Relaxed surfaces of La2MoO6 (I41/acd)

Miller indices refer to the conventional cell with roughly a = 5.8 Å, c = 32.0 Å. A slab's termination, or an adsorbate's site, needn't be the most stable one. Unless it was free, the lattice is the bulk crystal's, which may come from another functional.

A (116) slab (32 La, 16 Mo and 96 O atoms), relaxed in r2SCAN:
144
Lattice="8.2027 0 0 0 20.2294 0 0 0 28.9642" pbc="T T F"
O 5.174 3.503 8.085
O 7.13 13.618 8.085
O 3.062 8.248 8.877
O 7.191 8.204 8.935
O 5.113 18.318 8.935
O 1.039 18.363 8.877
O 2.356 1.562 9.042
O 0.993 4.173 8.978
O 1.745 11.676 9.042
O 3.109 14.288 8.978
O 7.822 1.542 9.052
O 4.482 11.657 9.052
La 5.131 9.149 9.509
La 1.011 9.22 9.543
La 3.091 19.335 9.543
La 7.173 19.264 9.509
O 5.108 0.965 9.577
Mo 0.986 2.49 9.621
Mo 5.151 2.761 9.637
O 7.196 11.079 9.577
Mo 3.115 12.604 9.621
Mo 7.153 12.875 9.637
La 3.011 5.995 9.703
La 7.247 5.983 9.726
La 1.091 16.11 9.703
La 5.058 16.098 9.726
O 5.103 6.831 10.333
O 7.201 16.945 10.333
O 3.732 3.533 10.429
O 1.051 6.977 10.429
O 0.37 13.648 10.429
O 3.05 17.091 10.429
O 6.553 3.531 10.472
O 5.751 13.645 10.472
O 3.094 10.111 11.117
O 1.007 20.226 11.117
O 1.014 2.7 11.419
O 3.088 12.815 11.419
O 7.221 5.827 12.046
O 5.755 9.23 12.046
O 5.084 15.942 12.046
O 6.55 19.345 12.046
O 3.03 5.77 12.06
O 0.296 9.29 12.109
O 1.071 15.885 12.06
O 3.806 19.404 12.109
O 5.149 1.731 12.287
O 7.155 11.846 12.287
Mo 5.2 0.043 12.793
La 5.118 6.693 12.776
Mo 7.104 10.158 12.793
La 7.186 16.808 12.776
Mo 0.954 0.048 12.878
La 3.038 3.506 12.881
La 7.209 3.522 12.923
La 1.033 6.76 12.856
Mo 3.148 10.162 12.878
La 1.064 13.62 12.881
La 5.095 13.637 12.923
La 3.068 16.875 12.856
O 3.119 8.422 13.275
O 0.982 18.537 13.275
O 2.344 0.928 13.544
O 7.758 0.951 13.544
O 1.757 11.043 13.544
O 4.546 11.066 13.544
O 5.141 4.496 13.615
O 7.163 14.611 13.615
O 1.007 4.536 13.713
O 3.094 14.65 13.713
O 7.148 7.617 14.396
O 5.157 17.732 14.396
O 5.157 0.139 14.569
O 7.148 10.254 14.569
O 3.094 3.221 15.251
O 7.163 3.261 15.349
O 1.007 13.336 15.251
O 5.141 13.375 15.349
O 1.757 6.829 15.421
O 4.546 6.805 15.42
O 2.344 16.944 15.421
O 7.758 16.92 15.42
O 3.119 9.449 15.689
O 0.982 19.564 15.689
La 5.095 4.235 16.041
La 7.209 14.349 16.041
La 3.068 0.996 16.108
La 1.064 4.251 16.083
Mo 3.148 7.709 16.086
La 1.033 11.111 16.108
La 3.038 14.366 16.083
Mo 0.954 17.824 16.086
La 7.186 1.064 16.188
Mo 7.104 7.714 16.172
La 5.118 11.178 16.188
Mo 5.2 17.828 16.172
O 7.155 6.026 16.677
O 5.149 16.141 16.677
O 5.084 1.929 16.918
O 1.071 1.987 16.904
O 0.296 8.582 16.855
O 5.755 8.642 16.918
O 7.221 12.044 16.918
O 3.03 12.101 16.904
O 3.806 18.696 16.855
O 6.55 18.756 16.918
O 3.088 5.057 17.545
O 1.014 15.171 17.545
O 3.094 7.761 17.847
O 1.007 17.875 17.847
O 3.05 0.78 18.535
O 0.37 4.224 18.535
O 5.751 4.226 18.492
O 1.051 10.895 18.535
O 3.732 14.338 18.535
O 6.553 14.341 18.492
O 7.201 0.926 18.631
O 5.103 11.041 18.631
La 5.058 1.773 19.238
La 7.247 11.888 19.238
La 1.091 1.761 19.261
Mo 7.153 4.996 19.327
Mo 3.115 5.267 19.343
La 3.011 11.876 19.261
Mo 5.151 15.111 19.327
Mo 0.986 15.382 19.343
O 7.196 6.792 19.387
La 1.011 8.651 19.422
O 5.108 16.907 19.387
La 3.091 18.766 19.422
La 5.131 8.722 19.455
La 7.173 18.837 19.455
O 1.745 6.195 19.922
O 4.482 6.215 19.912
O 2.356 16.31 19.922
O 7.822 16.329 19.912
O 3.109 3.583 19.986
O 7.191 9.668 20.03
O 0.993 13.698 19.986
O 5.113 19.783 20.03
O 3.062 9.623 20.088
O 1.039 19.738 20.088
O 7.13 4.253 20.879
O 5.174 14.368 20.879

A (118) slab (32 La, 16 Mo and 96 O atoms), relaxed in r2SCAN with the first 62 atoms held:
144
Lattice="8.2027 0 0 4.1014 22.956 0 0 0 28.7412" pbc="T T F"
La 3.076 5.483 12.052
La 7.177 5.483 12.052
O 4.451 11.292 12.133
O 9.904 11.302 12.123
O 3.752 2.871 12.305
O 6.501 2.861 12.315
La 5.127 8.68 12.386
La 9.228 8.68 12.386
O 5.133 22.291 12.601
O 3.083 13.861 12.783
O 9.253 6.366 12.919
Mo 3.076 12.088 12.936
Mo 7.177 12.088 12.936
O 9.203 17.844 12.919
O 5.102 6.331 12.953
O 5.151 17.809 12.953
O 7.184 10.314 13.089
O 1.032 1.884 13.271
La 5.127 15.495 13.486
La 9.228 15.495 13.486
O 7.854 21.304 13.567
O 10.603 21.314 13.558
O 5.803 12.874 13.749
O 8.552 12.884 13.74
La 7.177 18.692 13.821
La 11.279 18.692 13.821
O 3.069 9.348 14.035
O 5.12 0.917 14.217
O 3.051 4.865 14.388
O 7.202 4.901 14.353
O 7.202 16.343 14.388
O 3.051 16.379 14.353
Mo 5.127 22.1 14.371
Mo 9.228 22.1 14.371
O 5.12 20.327 14.524
O 3.069 11.896 14.706
La 3.076 2.552 14.921
La 7.177 2.552 14.921
O 5.803 8.371 14.992
O 8.552 8.361 15.002
O 6.501 22.886 15.183
O 11.955 22.896 15.174
La 5.127 5.749 15.255
La 9.228 5.749 15.255
O 9.235 19.36 15.47
O 7.184 10.93 15.652
O 1.001 3.4 15.822
O 5.151 3.435 15.788
Mo 3.076 9.157 15.805
Mo 7.177 9.157 15.805
O 5.102 14.913 15.788
O 9.253 14.878 15.822
O 3.083 7.383 15.958
O 9.235 21.909 16.14
La 5.127 12.564 16.355
La 9.228 12.564 16.355
O 3.752 18.373 16.436
O 6.501 18.383 16.427
O 9.904 9.943 16.618
O 4.451 9.953 16.608
La 3.076 15.761 16.689
La 7.177 15.761 16.689
O 5.128 4.616 7.265
O 5.124 7.403 7.931
Mo 5.133 5.702 8.568
O 7.165 10.828 8.738
O 3.049 16.068 8.657
O 3.096 10.776 8.789
La 3.17 8.525 9.237
La 7.09 8.549 9.226
O 5.809 14.159 9.346
O 8.564 14.102 9.35
La 9.241 11.641 9.532
La 5.112 11.727 9.546
O 3.634 5.759 9.571
O 6.64 5.761 9.553
O 7.209 16.724 9.651
O 5.136 3.013 9.896
O 3.085 13.39 9.947
O 9.214 9.216 9.978
O 5.151 9.365 10.13
Mo 7.201 14.978 10.052
Mo 3.06 15.195 10.134
O 5.129 20.742 10.162
O 9.219 20.68 10.204
O 2.385 1.141 10.745
La 5.172 18.434 10.656
La 9.172 18.408 10.662
O 7.849 1.116 10.762
La 7.191 21.632 10.949
La 11.262 21.583 10.941
O 9.853 15.841 11.034
O 4.454 15.871 11.029
O 1.004 3.745 11.148
O 7.174 12.292 11.18
O 5.117 0.371 11.301
Mo 5.128 2.182 11.404
O 11.298 19.172 11.434
Mo 1.013 1.979 11.47
O 7.175 7.849 11.51
O 3.081 7.89 11.486
O 7.153 19.258 11.493
O 7.172 14.915 11.849
O 7.172 6.329 16.892
O 7.153 1.986 17.248
O 7.175 13.395 17.231
O 3.095 2.072 17.307
O 3.081 13.354 17.255
Mo 5.128 19.062 17.337
Mo 9.215 19.266 17.271
O 5.117 20.873 17.44
O 7.174 8.952 17.561
O 9.207 17.499 17.593
O 1.65 5.404 17.707
O 4.454 5.374 17.712
La 7.161 22.617 17.8
La 11.292 22.569 17.792
O 7.849 20.129 17.979
O 10.587 20.103 17.996
La 0.969 2.837 18.079
La 5.172 2.81 18.085
O 1.016 0.564 18.537
O 5.129 0.502 18.579
Mo 3.06 6.05 18.607
O 5.151 11.879 18.611
Mo 7.201 6.266 18.689
O 3.085 7.854 18.794
O 9.214 12.028 18.763
O 5.136 18.231 18.845
O 7.209 4.52 19.09
La 5.112 9.517 19.196
La 9.241 9.604 19.209
O 3.634 15.485 19.17
O 6.64 15.483 19.188
O 5.809 7.086 19.395
O 8.564 7.142 19.391
La 3.17 12.72 19.504
La 7.09 12.695 19.515
O 7.165 10.416 20.003
O 3.096 10.468 19.952
O 3.049 5.176 20.084
Mo 5.133 15.542 20.173
O 5.124 13.842 20.81
O 5.128 16.629 21.476

A (112) slab (24 La, 12 Mo and 72 O atoms), relaxed in r2SCAN:
108
Lattice="8.2027 0 0 0 16.5729 0 0 0 26.8108" pbc="T T F"
O 1.069 4.942 7.742
O 7.134 13.228 7.742
O 5.132 5.754 8.241
O 3.071 14.041 8.241
La 3.138 7.581 8.339
La 7.107 7.565 8.332
La 1.096 15.852 8.332
La 5.064 15.867 8.339
O 7.189 0.16 8.424
O 3.065 0.384 8.409
O 1.014 8.447 8.424
O 5.138 8.67 8.409
O 6.458 3.402 9.312
O 3.698 3.517 9.337
O 1.745 11.689 9.312
O 4.505 11.803 9.337
Mo 5.123 4.51 9.537
Mo 1.036 4.783 9.459
Mo 3.08 12.797 9.537
Mo 7.167 13.07 9.459
O 7.77 5.733 9.889
O 2.431 5.813 9.95
O 0.433 14.019 9.889
O 5.772 14.099 9.95
O 1.006 3.085 10.018
O 7.196 11.371 10.018
O 1.065 0.179 10.417
O 5.086 0.24 10.377
O 3.117 8.527 10.377
O 7.138 8.465 10.417
La 3.056 1.443 10.621
La 7.195 1.352 10.584
La 1.007 9.639 10.584
La 5.146 9.73 10.621
O 5.133 5.44 11.09
O 3.07 13.726 11.09
O 5.107 2.838 11.846
O 3.095 11.125 11.846
O 1.002 4.917 12.212
La 3.105 6.815 12.183
La 7.151 6.778 12.161
O 7.2 13.203 12.212
La 1.051 15.064 12.161
La 5.098 15.102 12.183
O 1.044 7.986 12.35
O 5.11 8.05 12.419
O 3.093 16.336 12.419
O 7.158 16.272 12.35
O 7.861 2.478 13.069
O 2.417 2.552 13.09
O 0.342 10.765 13.069
O 5.785 10.839 13.09
Mo 1.008 3.597 13.394
Mo 5.109 3.675 13.416
Mo 7.195 11.883 13.394
Mo 3.094 11.961 13.416
O 6.519 4.719 13.721
O 3.76 4.793 13.742
O 1.684 13.005 13.721
O 4.443 13.08 13.742
O 7.194 7.508 14.392
O 1.009 15.795 14.392
O 3.057 7.572 14.461
O 5.146 15.859 14.461
La 3.05 0.494 14.65
La 7.207 0.456 14.628
O 5.104 2.355 14.599
La 0.996 8.743 14.628
La 5.153 8.78 14.65
O 3.099 10.641 14.599
O 1.006 4.433 14.965
O 7.197 12.72 14.965
O 1.031 1.832 15.721
O 7.171 10.118 15.721
La 7.158 5.828 16.19
La 3.094 5.919 16.227
La 1.045 14.115 16.19
La 5.109 14.206 16.227
O 0.984 7.031 16.434
O 5.166 7.093 16.393
O 7.219 15.318 16.434
O 3.037 15.379 16.393
O 5.108 4.186 16.793
O 3.095 12.473 16.793
O 3.669 1.539 16.922
O 6.532 1.459 16.861
O 1.67 9.745 16.861
O 4.534 9.825 16.922
Mo 1.021 2.761 17.274
Mo 7.181 11.047 17.274
Mo 5.137 2.488 17.352
Mo 3.066 10.775 17.352
O 7.799 3.754 17.474
O 2.356 3.869 17.498
O 0.403 12.041 17.474
O 5.846 12.155 17.498
O 7.166 6.888 18.402
O 3.088 7.111 18.387
O 1.036 15.174 18.402
O 5.115 15.397 18.387
La 0.963 7.977 18.471
La 5.197 7.993 18.479
La 3.005 16.279 18.479
La 7.24 16.264 18.471
O 1.03 1.517 18.569
O 7.172 9.803 18.569
O 5.171 2.33 19.069
O 3.032 10.616 19.069

A (114) slab (24 La, 12 Mo and 72 O atoms), relaxed in r2SCAN with the first 46 atoms held:
108
Lattice="8.2027 0 0 4.1014 18.0312 0 0 0 28.2479" pbc="T T F"
La 5.127 9.651 11.948
La 9.228 9.651 11.948
O 5.803 14.061 11.905
O 8.552 14.067 11.893
O 7.184 11.425 12.094
O 9.221 4.741 12.501
La 3.076 6.514 12.648
La 7.177 6.514 12.648
O 2.4 2.104 12.69
O 7.854 2.098 12.702
O 3.069 13.439 13.123
Mo 1.025 3.108 13.211
Mo 5.127 3.108 13.211
O 5.102 7.605 13.233
O 9.253 7.628 13.189
O 5.102 16.643 13.189
O 9.253 16.621 13.233
O 3.069 10.809 13.299
O 3.752 4.119 13.719
O 6.501 4.112 13.731
La 7.177 17.734 13.774
La 11.279 17.734 13.774
O 5.12 1.476 13.92
O 7.184 12.823 14.327
O 5.803 10.187 14.517
O 8.552 10.181 14.529
La 5.127 14.597 14.474
La 9.228 14.597 14.474
O 1.032 3.49 14.949
O 7.202 6.695 15.015
Mo 3.076 11.191 15.037
Mo 7.177 11.191 15.037
O 7.153 15.71 15.015
O 1.032 0.861 15.125
O 3.051 6.672 15.059
O 11.304 15.688 15.059
O 4.451 12.201 15.545
La 5.127 7.785 15.6
La 9.228 7.785 15.6
O 9.904 12.195 15.558
O 3.083 9.559 15.747
O 5.12 2.875 16.154
O 6.501 0.239 16.343
La 3.076 4.648 16.3
La 7.177 4.648 16.3
O 3.752 0.233 16.355
O 9.242 5.324 7.943
O 5.098 6.234 8.593
O 3.71 3.741 9.22
O 6.498 3.758 9.187
La 3.132 8.124 9.17
La 7.123 8.106 9.177
O 9.219 8.918 9.441
O 5.137 9.102 9.533
Mo 5.104 4.755 9.599
Mo 9.241 5.022 9.628
O 7.17 13.103 9.646
O 1.013 0.384 9.71
O 5.132 0.418 9.664
O 1.015 3.274 10.031
La 7.184 1.501 10.145
La 3.064 1.44 10.155
O 2.449 5.97 10.24
O 7.824 5.958 10.232
O 11.274 14.533 10.473
La 5.06 16.387 10.885
La 9.285 16.402 10.876
O 9.905 11.941 10.974
O 4.442 11.96 10.988
O 5.13 5.413 11.279
O 7.162 8.538 11.416
O 3.091 8.567 11.386
Mo 3.067 12.967 11.383
Mo 7.177 13.066 11.359
O 7.193 17.375 11.367
O 11.256 17.486 11.404
O 5.133 2.72 11.477
O 5.142 5.762 16.832
O 7.171 11.58 16.771
O 5.149 14.844 16.844
Mo 5.127 1.234 16.889
Mo 1.035 1.332 16.865
O 9.213 5.732 16.862
O 9.213 14.956 16.881
O 7.174 8.887 16.969
O 7.862 2.34 17.26
O 2.399 2.359 17.274
La 7.121 15.929 17.372
La 11.346 15.944 17.363
O 5.132 17.797 17.775
O 4.48 8.341 18.016
O 9.855 8.33 18.008
La 5.12 12.799 18.103
La 9.24 12.86 18.093
O 3.087 11.026 18.217
O 11.291 13.915 18.538
O 5.134 1.197 18.602
Mo 3.063 9.277 18.619
Mo 7.2 9.544 18.649
O 7.172 13.881 18.584
O 7.167 5.198 18.715
O 3.085 5.382 18.806
O 8.594 10.559 19.028
La 5.181 6.193 19.071
La 9.172 6.175 19.078
O 5.806 10.541 19.061
O 7.206 8.066 19.655
O 3.062 8.976 20.305
